Relaxed crystal structures

AgAu2 (Immm), relaxed in r2SCAN:
{"group": "Immm", "cell": {"a": 2.885, "b": 4.16, "c": 8.716}, "sites": [["Ag", "2a", 0, 0, 0], ["Au", "4i", 0, 0, 0.3339]]}

Ag9Au17Bi (Imm2), relaxed in r2SCAN:
{"group": "Imm2", "cell": {"a": 8.702, "b": 12.612, "c": 8.788}, "sites": [["Bi", "2a", 0, 0, 0.3319], ["Au", "4c", 0.3396, 0, 0.3354], ["Au", "4d", 0, 0.3344, 0.3336], ["Au", "8e", 0.3334, 0.3333, 0.3331], ["Au", "2a", 0, 0, 0.6681], ["Au", "4c", 0.333, 0, 0.6661], ["Au", "4d", 0, 0.3338, 0.6665], ["Au", "8e", 0.3309, 0.3306, 0.6629], ["Ag", "2a", 0, 0, 0.99], ["Ag", "4c", 0.3332, 0, 0.0001], ["Ag", "4d", 0, 0.3331, 0.0004], ["Ag", "8e", 0.3307, 0.3288, 0.0027]]}

Ag9Au17Te (Imm2), relaxed in r2SCAN:
{"group": "Imm2", "cell": {"a": 8.696, "b": 12.574, "c": 8.793}, "sites": [["Te", "2a", 0, 0, 0.3347], ["Au", "4c", 0.3389, 0, 0.3344], ["Au", "4d", 0, 0.3344, 0.3334], ["Au", "8e", 0.3331, 0.3335, 0.3333], ["Au", "2a", 0, 0, 0.6721], ["Au", "4c", 0.3334, 0, 0.6665], ["Au", "4d", 0, 0.3338, 0.6656], ["Au", "8e", 0.3305, 0.3299, 0.662], ["Ag", "2a", 0, 0, 0.9949], ["Ag", "4c", 0.3337, 0, -0.0006], ["Ag", "4d", 0, 0.3335, 0], ["Ag", "8e", 0.3312, 0.3302, 0.0017]]}

Ag9Au17Sb (Imm2), relaxed in r2SCAN:
{"group": "Imm2", "cell": {"a": 8.665, "b": 12.598, "c": 8.758}, "sites": [["Sb", "2a", 0, 0, 0.3311], ["Au", "4c", 0.3368, 0, 0.3359], ["Au", "4d", 0, 0.3347, 0.3334], ["Au", "8e", 0.3334, 0.3334, 0.3326], ["Au", "2a", 0, 0, 0.6624], ["Au", "4c", 0.3332, 0, 0.6661], ["Au", "4d", 0, 0.3342, 0.6665], ["Au", "8e", 0.3323, 0.3327, 0.6643], ["Ag", "2a", 0, 0, 0.9898], ["Ag", "4c", 0.3334, 0, -0.0004], ["Ag", "4d", 0, 0.3327, 0.0005], ["Ag", "8e", 0.3313, 0.329, 0.0017]]}

Ag9Au17Bi (Imm2), relaxed in PBEsol:
{"group": "Imm2", "cell": {"a": 8.63, "b": 12.426, "c": 8.694}, "sites": [["Bi", "2a", 0, 0, 0.3332], ["Au", "4c", 0.3391, 0, 0.3348], ["Au", "4d", 0, 0.334, 0.3336], ["Au", "8e", 0.3334, 0.3334, 0.3333], ["Au", "2a", 0, 0, 0.6695], ["Au", "4c", 0.3331, 0, 0.6661], ["Au", "4d", 0, 0.3336, 0.6665], ["Au", "8e", 0.331, 0.3308, 0.6633], ["Ag", "2a", 0, 0, 0.9924], ["Ag", "4c", 0.3333, 0, 0], ["Ag", "4d", 0, 0.3332, 0.0004], ["Ag", "8e", 0.3307, 0.3295, 0.0026]]}

CaAg9Au17 (Imm2), relaxed in r2SCAN:
{"group": "Imm2", "cell": {"a": 8.695, "b": 12.552, "c": 8.766}, "sites": [["Ca", "2a", 0, 0, 0.332], ["Au", "4c", 0.3346, 0, 0.3341], ["Au", "4d", 0, 0.3329, 0.3336], ["Au", "8e", 0.3333, 0.3333, 0.3339], ["Au", "2a", 0, 0, 0.6653], ["Au", "4c", 0.3325, 0, 0.6641], ["Au", "4d", 0, 0.334, 0.6666], ["Au", "8e", 0.3327, 0.3333, 0.6661], ["Ag", "2a", 0, 0, 0.9935], ["Ag", "4c", 0.3331, 0, -0.0009], ["Ag", "4d", 0, 0.3332, -0.0002], ["Ag", "8e", 0.3312, 0.3303, 0.0029]]}

NdAg9Au17 (Imm2), relaxed in r2SCAN:
{"group": "Imm2", "cell": {"a": 8.744, "b": 12.612, "c": 8.786}, "sites": [["Nd", "2a", 0, 0, 0.3318], ["Au", "4c", 0.3374, 0, 0.335], ["Au", "4d", 0, 0.3334, 0.3335], ["Au", "8e", 0.333, 0.3335, 0.3341], ["Au", "2a", 0, 0, 0.667], ["Au", "4c", 0.3333, 0, 0.6649], ["Au", "4d", 0, 0.3339, 0.6662], ["Au", "8e", 0.3314, 0.3323, 0.6654], ["Ag", "2a", 0, 0, 0.9894], ["Ag", "4c", 0.3332, 0, -0.0013], ["Ag", "4d", 0, 0.3331, 0], ["Ag", "8e", 0.33, 0.3283, 0.0047]]}

GdAg9Au17 (Imm2), relaxed in r2SCAN:
{"group": "Imm2", "cell": {"a": 8.711, "b": 12.56, "c": 8.802}, "sites": [["Gd", "2a", 0, 0, 0.3304], ["Au", "4c", 0.3349, 0, 0.3356], ["Au", "4d", 0, 0.3336, 0.3336], ["Au", "8e", 0.3333, 0.3333, 0.3338], ["Au", "2a", 0, 0, 0.6622], ["Au", "4c", 0.3333, 0, 0.6647], ["Au", "4d", 0, 0.3344, 0.6667], ["Au", "8e", 0.3326, 0.3336, 0.6664], ["Ag", "2a", 0, 0, 0.9894], ["Ag", "4c", 0.3333, 0, -0.0013], ["Ag", "4d", 0, 0.3329, -0.0001], ["Ag", "8e", 0.3308, 0.3288, 0.004]]}

GdAg9Au17 (Cm), relaxed in r2SCAN:
{"group": "Im", "cell": {"a": 8.744, "b": 12.527, "c": 8.784, "beta": 89.9}, "sites": [["Gd", "2a", -0.001, 0, -0.0008], ["Ag", "2a", 0.3403, 0, -0.0008], ["Ag", "2a", 0.6583, 0, 0.0008], ["Ag", "4b", 0, 0.3332, 0], ["Ag", "4b", 0.3332, 0.3334, 0.0001], ["Ag", "4b", 0.6669, 0.3337, -0.0005], ["Au", "2a", 0.0007, 0, 0.3365], ["Ag", "2a", 0.3337, 0, 0.3335], ["Au", "2a", 0.6651, 0, 0.335], ["Au", "4b", 0, 0.3322, 0.3325], ["Au", "4b", 0.3308, 0.332, 0.3326], ["Au", "4b", 0.6692, 0.3325, 0.3324], ["Au", "2a", 0.001, 0, 0.6619], ["Au", "2a", 0.3348, 0, 0.6637], ["Au", "2a", 0.6661, 0, 0.6653], ["Au", "4b", -0.0011, 0.3331, 0.668], ["Au", "4b", 0.3303, 0.3326, 0.6673], ["Au", "4b", 0.669, 0.3334, 0.6675]]}
